Relaxed structures from a DFT study of TaF5 adsorbed on fluorinated α-Al2O3(0001), with 15.3 bridging F per nm²

They can include metastable forms and reference structures, such as a clean host or a free molecule. Learned potentials proposed many of the starting structures, and made any amorphous part.

A slab (Al42F47O42Ta), relaxed in r2SCAN+rVV10 with the first 28 atoms held:
132
Lattice="12.5758 0 0 -6.2879 10.891 0 0 0 27" pbc="T T F"
F 10.91 0.639 5
F 1.387 1.123 5.001
F 3.873 1.349 5.001
F 6.419 2.195 5.001
F 9.472 2.679 5
F -0.618 2.905 5
F 1.928 3.751 5
F 4.981 4.235 5
F 7.466 4.461 5
F -2.563 5.307 5
F 0.489 5.791 5
F 2.975 6.017 5
F 5.521 6.863 5
F -4.002 7.347 5
F -1.516 7.573 5
F 1.03 8.419 5.001
F 4.082 8.903 5
F 6.568 9.129 5
F -3.462 9.975 5
F -0.409 10.459 5
F 2.077 10.684 5
Al 5.391 1.038 5.824
Al 0.899 2.593 5.824
Al 8.984 4.149 5.824
Al 4.492 5.705 5.824
Al 0.001 7.261 5.824
Al -4.49 8.817 5.824
Al 3.594 10.373 5.824
Al 2.696 0.519 6.154
Al 10.78 2.074 6.152
Al 6.289 3.631 6.153
Al 1.798 5.186 6.152
Al -2.694 6.742 6.151
Al 5.391 8.298 6.152
Al 0.899 9.854 6.152
O 4.28 0.077 7.066
O 6.778 0.556 7.066
O 9.605 0.923 7.065
O -0.211 1.632 7.065
O 2.287 2.115 7.071
O 5.114 2.481 7.068
O 7.873 3.187 7.065
O 10.371 3.668 7.064
O 0.625 4.035 7.068
O 3.381 4.742 7.068
O 5.879 5.222 7.067
O 8.707 5.591 7.064
O -1.111 6.3 7.063
O 1.39 6.779 7.066
O 4.214 7.146 7.066
O 6.975 7.855 7.064
O -3.103 8.336 7.065
O -0.277 8.704 7.066
O 2.483 9.412 7.066
O 4.981 9.891 7.065
O -4.768 10.259 7.065
Al 0 0 7.881
Al 8.086 1.556 7.882
Al 3.597 3.112 7.885
Al -0.899 4.668 7.879
Al 7.188 6.223 7.88
Al 2.695 7.781 7.882
Al -1.797 9.336 7.882
Al 5.391 1.036 8.427
Al 0.9 2.594 8.428
Al 8.984 4.147 8.424
Al 4.494 5.705 8.425
Al -0.002 7.264 8.422
Al -4.491 8.816 8.425
Al 3.593 10.371 8.426
O 8.361 0.111 9.242
O 11.188 0.481 9.241
O 1.111 0.96 9.24
O 3.87 1.669 9.242
O 6.697 2.038 9.241
O 9.197 2.515 9.24
O -0.623 3.223 9.239
O 7.465 4.78 9.236
O -2.287 5.149 9.24
O 0.208 5.629 9.231
O 2.973 6.328 9.247
O 5.801 6.706 9.237
O 8.3 7.184 9.24
O -1.52 7.892 9.241
O 1.308 8.259 9.241
O 3.805 8.737 9.241
O 6.564 9.447 9.239
O -3.184 9.817 9.24
O -0.684 10.296 9.242
O 2.211 3.6 9.259
O 4.698 4.076 9.254
Al 1.781 5.191 10.143
Al 2.692 0.514 10.161
Al 10.78 2.072 10.162
Al 6.293 3.631 10.162
Al -2.693 6.742 10.162
Al 5.392 8.296 10.16
Al 0.899 9.852 10.164
Al 8.085 1.555 10.477
Al 3.596 3.101 10.488
Al -0.904 4.664 10.475
Al 7.19 6.224 10.475
Al 2.696 7.777 10.482
Al -1.796 9.335 10.477
Al 6.287 10.888 10.477
F 7.056 0.4 11.31
F 9.6 1.239 11.309
F -0.485 1.467 11.309
F 2.549 1.951 11.297
F 5.114 2.795 11.31
F 7.603 3.025 11.309
F -1.928 3.51 11.309
F 0.621 4.343 11.285
F 6.158 5.068 11.293
F 8.704 5.908 11.308
F -1.38 6.135 11.307
F 1.649 6.615 11.291
F 4.216 7.454 11.3
F 6.703 7.693 11.307
F -2.824 8.18 11.31
F -0.281 9.02 11.31
F 2.209 9.244 11.313
F 5.256 9.732 11.307
F -4.774 10.571 11.307
F -2.284 10.804 11.308
F 3.106 4.575 11.382
F 2.987 6.614 13.65
F 3.448 3.056 13.66
F 5.032 5.074 13.723
F 1.4 4.606 13.883
Ta 3.232 4.84 14.164
F 3.311 4.856 15.989

A slab (Al42F47O42Ta), relaxed in r2SCAN+rVV10 with the first 28 atoms held:
132
Lattice="12.5758 0 0 -6.2879 10.891 0 0 0 27" pbc="T T F"
F 10.91 0.639 5
F 1.387 1.123 5.001
F 3.873 1.349 5.001
F 6.419 2.195 5.001
F 9.472 2.679 5
F -0.618 2.905 5
F 1.928 3.751 5
F 4.981 4.235 5
F 7.466 4.461 5
F -2.563 5.307 5
F 0.489 5.791 5
F 2.975 6.017 5
F 5.521 6.863 5
F -4.002 7.347 5
F -1.516 7.573 5
F 1.03 8.419 5.001
F 4.082 8.903 5
F 6.568 9.129 5
F -3.462 9.975 5
F -0.409 10.459 5
F 2.077 10.684 5
Al 5.391 1.038 5.824
Al 0.899 2.593 5.824
Al 8.984 4.149 5.824
Al 4.492 5.705 5.824
Al 0.001 7.261 5.824
Al -4.49 8.817 5.824
Al 3.594 10.373 5.824
Al 2.696 0.519 6.153
Al 10.78 2.074 6.152
Al 6.289 3.631 6.154
Al 1.798 5.187 6.151
Al -2.694 6.743 6.152
Al 5.391 8.298 6.152
Al 0.899 9.854 6.152
O 4.28 0.076 7.066
O 6.779 0.555 7.067
O 9.604 0.925 7.068
O -0.212 1.631 7.066
O 2.287 2.112 7.066
O 5.114 2.48 7.066
O 7.875 3.186 7.07
O 10.37 3.666 7.068
O 0.623 4.036 7.063
O 3.382 4.744 7.065
O 5.88 5.224 7.065
O 8.706 5.591 7.064
O -1.11 6.3 7.064
O 1.388 6.779 7.064
O 4.214 7.148 7.064
O 6.974 7.856 7.065
O -3.103 8.336 7.065
O -0.277 8.704 7.065
O 2.482 9.414 7.067
O 4.981 9.893 7.066
O -4.767 10.26 7.065
Al 0.003 0 7.882
Al 8.083 1.553 7.885
Al 3.595 3.113 7.881
Al -0.896 4.669 7.879
Al 7.187 6.224 7.88
Al 2.694 7.779 7.88
Al -1.796 9.335 7.881
Al 5.389 1.037 8.426
Al 0.903 2.594 8.422
Al 8.984 4.148 8.428
Al 4.492 5.706 8.425
Al -0.001 7.262 8.425
Al -4.491 8.818 8.426
Al 3.593 10.371 8.425
O 11.181 0.485 9.247
O 1.11 0.962 9.241
O 3.87 1.669 9.242
O 6.697 2.038 9.242
O -0.618 3.23 9.231
O 2.206 3.594 9.24
O 4.705 4.074 9.239
O 7.463 4.782 9.239
O -2.286 5.152 9.238
O 0.214 5.63 9.24
O 2.971 6.335 9.24
O 5.799 6.707 9.239
O 8.298 7.186 9.24
O -1.521 7.893 9.24
O 1.306 8.261 9.236
O 3.807 8.738 9.236
O 6.564 9.451 9.24
O -3.185 9.819 9.242
O -0.684 10.296 9.241
O 8.368 0.118 9.254
O 9.2 2.51 9.258
Al 10.792 2.086 10.143
Al 2.694 0.519 10.164
Al 6.286 3.636 10.16
Al 1.797 5.186 10.162
Al -2.696 6.744 10.162
Al 5.388 8.298 10.159
Al 0.897 9.851 10.163
Al -0.001 0.001 10.482
Al 8.074 1.56 10.487
Al 3.594 3.112 10.477
Al -0.897 4.675 10.475
Al 7.186 6.227 10.476
Al 2.695 7.777 10.475
Al -1.797 9.336 10.477
F 7.052 0.399 11.311
F -0.485 1.488 11.291
F 2.564 1.958 11.31
F 5.11 2.8 11.308
F 7.603 3.042 11.296
F -1.938 3.515 11.285
F 0.615 4.352 11.307
F 3.107 4.58 11.31
F 6.153 5.074 11.306
F 8.7 5.911 11.308
F -1.385 6.139 11.309
F 1.664 6.624 11.308
F 4.21 7.464 11.306
F 6.7 7.697 11.307
F -2.827 8.182 11.309
F -0.282 9.019 11.309
F 2.21 9.248 11.293
F 5.247 9.737 11.298
F -4.776 10.58 11.313
F -2.283 10.805 11.31
F 9.595 1.247 11.382
F 11.409 0.318 13.644
F 8.113 1.729 13.657
F 2.754 10.229 13.732
F 10.488 2.706 13.883
Ta 9.758 1.009 14.163
F 9.736 0.937 15.989

A slab (Al42F47O42Ta), relaxed in r2SCAN+rVV10 with the first 28 atoms held:
132
Lattice="12.5758 0 0 -6.2879 10.891 0 0 0 27" pbc="T T F"
F 10.91 0.639 5
F 1.387 1.123 5.001
F 3.873 1.349 5.001
F 6.419 2.195 5.001
F 9.472 2.679 5
F -0.618 2.905 5
F 1.928 3.751 5
F 4.981 4.235 5
F 7.466 4.461 5
F -2.563 5.307 5
F 0.489 5.791 5
F 2.975 6.017 5
F 5.521 6.863 5
F -4.002 7.347 5
F -1.516 7.573 5
F 1.03 8.419 5.001
F 4.082 8.903 5
F 6.568 9.129 5
F -3.462 9.975 5
F -0.409 10.459 5
F 2.077 10.684 5
Al 5.391 1.038 5.824
Al 0.899 2.593 5.824
Al 8.984 4.149 5.824
Al 4.492 5.705 5.824
Al 0.001 7.261 5.824
Al -4.49 8.817 5.824
Al 3.594 10.373 5.824
Al 2.696 0.519 6.153
Al 10.781 2.075 6.152
Al 6.288 3.631 6.153
Al 1.797 5.186 6.152
Al -2.694 6.742 6.153
Al 5.39 8.299 6.152
Al 0.899 9.854 6.152
O 4.28 0.076 7.066
O 6.778 0.555 7.063
O 9.605 0.924 7.064
O -0.211 1.632 7.065
O 2.287 2.112 7.065
O 5.113 2.481 7.066
O 7.872 3.19 7.068
O 10.371 3.668 7.064
O 0.623 4.036 7.065
O 3.383 4.743 7.066
O 5.881 5.224 7.068
O 8.704 5.591 7.07
O -1.11 6.3 7.065
O 1.389 6.78 7.064
O 4.217 7.147 7.066
O 6.973 7.856 7.067
O -3.103 8.335 7.066
O -0.276 8.703 7.065
O 2.483 9.412 7.064
O 4.982 9.892 7.064
O -4.767 10.259 7.066
Al 0.001 0.001 7.881
Al 8.086 1.555 7.879
Al 3.593 3.111 7.882
Al -0.897 4.667 7.88
Al 7.185 6.227 7.885
Al 2.696 7.781 7.88
Al -1.795 9.334 7.881
Al 5.389 1.034 8.423
Al 0.901 2.593 8.426
Al 8.983 4.15 8.428
Al 4.492 5.707 8.425
Al 0.002 7.261 8.425
Al -4.49 8.818 8.426
Al 3.595 10.373 8.425
O 8.363 0.112 9.24
O 11.19 0.483 9.24
O 1.114 0.961 9.242
O 3.872 1.67 9.241
O 6.7 2.033 9.232
O 9.199 2.516 9.239
O -0.619 3.225 9.24
O 2.21 3.594 9.24
O 4.712 4.078 9.247
O -2.284 5.149 9.239
O 0.215 5.628 9.239
O 2.971 6.338 9.236
O 8.299 7.185 9.241
O -1.518 7.892 9.239
O 1.307 8.263 9.24
O 3.808 8.742 9.236
O 6.565 9.448 9.241
O -3.183 9.818 9.242
O -0.684 10.296 9.241
O 7.456 4.782 9.258
O 5.8 6.698 9.254
Al 6.293 3.615 10.143
Al 2.697 0.52 10.164
Al 10.783 2.076 10.162
Al 1.799 5.189 10.159
Al -2.688 6.742 10.16
Al 5.389 8.301 10.163
Al 0.899 9.855 10.162
Al 0.002 0.001 10.477
Al 8.091 1.552 10.475
Al 3.596 3.113 10.482
Al -0.894 4.667 10.476
Al 7.196 6.231 10.487
Al 2.694 7.781 10.475
Al -1.796 9.335 10.477
F 7.056 0.404 11.307
F 9.604 1.242 11.309
F -0.482 1.47 11.309
F 2.569 1.958 11.312
F 5.126 2.789 11.291
F 7.607 3.033 11.285
F -1.925 3.514 11.309
F 0.622 4.353 11.307
F 3.115 4.591 11.298
F 8.715 5.899 11.296
F -1.376 6.138 11.306
F 1.665 6.626 11.306
F 4.211 7.466 11.293
F 6.702 7.698 11.31
F -2.824 8.178 11.308
F -0.281 9.022 11.31
F 2.211 9.251 11.308
F 5.258 9.739 11.309
F -4.771 10.578 11.31
F -2.28 10.804 11.31
F 6.164 5.071 11.382
F 4.458 3.963 13.644
F 7.321 6.12 13.655
F 4.785 6.504 13.733
F 6.988 3.574 13.885
Ta 5.878 5.051 14.163
F 5.828 5.107 15.989

A slab (Al42F47O42Ta), relaxed in r2SCAN+rVV10 with the first 28 atoms held:
132
Lattice="12.5758 0 0 -6.2879 10.891 0 0 0 27" pbc="T T F"
F 10.91 0.639 5
F 1.387 1.123 5.001
F 3.873 1.349 5.001
F 6.419 2.195 5.001
F 9.472 2.679 5
F -0.618 2.905 5
F 1.928 3.751 5
F 4.981 4.235 5
F 7.466 4.461 5
F -2.563 5.307 5
F 0.489 5.791 5
F 2.975 6.017 5
F 5.521 6.863 5
F -4.002 7.347 5
F -1.516 7.573 5
F 1.03 8.419 5.001
F 4.082 8.903 5
F 6.568 9.129 5
F -3.462 9.975 5
F -0.409 10.459 5
F 2.077 10.684 5
Al 5.391 1.038 5.824
Al 0.899 2.593 5.824
Al 8.984 4.149 5.824
Al 4.492 5.705 5.824
Al 0.001 7.261 5.824
Al -4.49 8.817 5.824
Al 3.594 10.373 5.824
Al 2.696 0.518 6.153
Al 10.78 2.075 6.152
Al 6.289 3.631 6.153
Al 1.797 5.186 6.153
Al -2.694 6.743 6.152
Al 5.39 8.298 6.152
Al 0.899 9.854 6.153
O 4.28 0.077 7.066
O 6.778 0.556 7.066
O 9.605 0.924 7.066
O -0.212 1.632 7.066
O 2.287 2.112 7.066
O 5.113 2.481 7.066
O 7.873 3.188 7.066
O 10.372 3.668 7.066
O 0.622 4.035 7.066
O 3.382 4.744 7.066
O 5.879 5.223 7.067
O 8.707 5.592 7.065
O -1.11 6.3 7.066
O 1.389 6.779 7.066
O 4.215 7.147 7.066
O 6.975 7.856 7.066
O -3.103 8.336 7.066
O -0.276 8.703 7.066
O 2.483 9.412 7.066
O 4.982 9.891 7.066
O -4.768 10.259 7.066
Al 0.001 0 7.881
Al 8.086 1.556 7.88
Al 3.593 3.111 7.881
Al -0.897 4.668 7.881
Al 7.188 6.224 7.88
Al 2.695 7.779 7.881
Al -1.796 9.335 7.883
Al 5.39 1.036 8.424
Al 0.899 2.594 8.425
Al 8.985 4.149 8.424
Al 4.492 5.705 8.426
Al 0 7.261 8.426
Al -4.49 8.817 8.426
Al 3.594 10.372 8.426
O 8.361 0.113 9.242
O 11.188 0.482 9.242
O 1.111 0.96 9.239
O 3.872 1.67 9.243
O 6.696 2.039 9.24
O 9.197 2.517 9.241
O -0.621 3.224 9.242
O 2.207 3.596 9.24
O 4.706 4.072 9.246
O 7.464 4.782 9.238
O -2.285 5.15 9.241
O 0.215 5.629 9.242
O 2.973 6.336 9.242
O 5.799 6.706 9.242
O 8.299 7.185 9.242
O -1.52 7.892 9.241
O 1.309 8.261 9.24
O 3.807 8.74 9.242
O 6.565 9.447 9.242
O -3.184 9.818 9.242
O -0.685 10.296 9.24
Al 2.693 0.518 10.16
Al 10.78 2.075 10.163
Al 6.293 3.634 10.153
Al 1.798 5.187 10.163
Al -2.694 6.743 10.163
Al 5.39 8.298 10.163
Al 0.898 9.852 10.16
Al 0 0 10.476
Al 8.086 1.557 10.476
Al 3.591 3.11 10.477
Al -0.897 4.668 10.477
Al 7.187 6.225 10.477
Al 2.695 7.781 10.477
Al -1.795 9.336 10.481
F 7.044 0.404 11.301
F 9.598 1.243 11.312
F -0.485 1.468 11.31
F 2.552 1.959 11.297
F 5.112 2.792 11.322
F 7.601 3.033 11.298
F -1.926 3.513 11.31
F 0.618 4.354 11.31
F 3.109 4.578 11.312
F 6.157 5.066 11.307
F 8.701 5.91 11.309
F -1.384 6.136 11.31
F 1.668 6.625 11.31
F 4.21 7.467 11.311
F 6.7 7.691 11.311
F -2.826 8.181 11.311
F -0.277 9.017 11.303
F 2.21 9.252 11.308
F 5.26 9.736 11.311
F -4.772 10.577 11.309
F -2.28 10.811 11.307
F 3.919 1.746 13.728
F 7.195 1.736 13.747
F -0.74 10.585 13.856
Ta 5.551 1.446 14.534
F 5.554 3.222 15.137
F 5.538 0.818 16.261
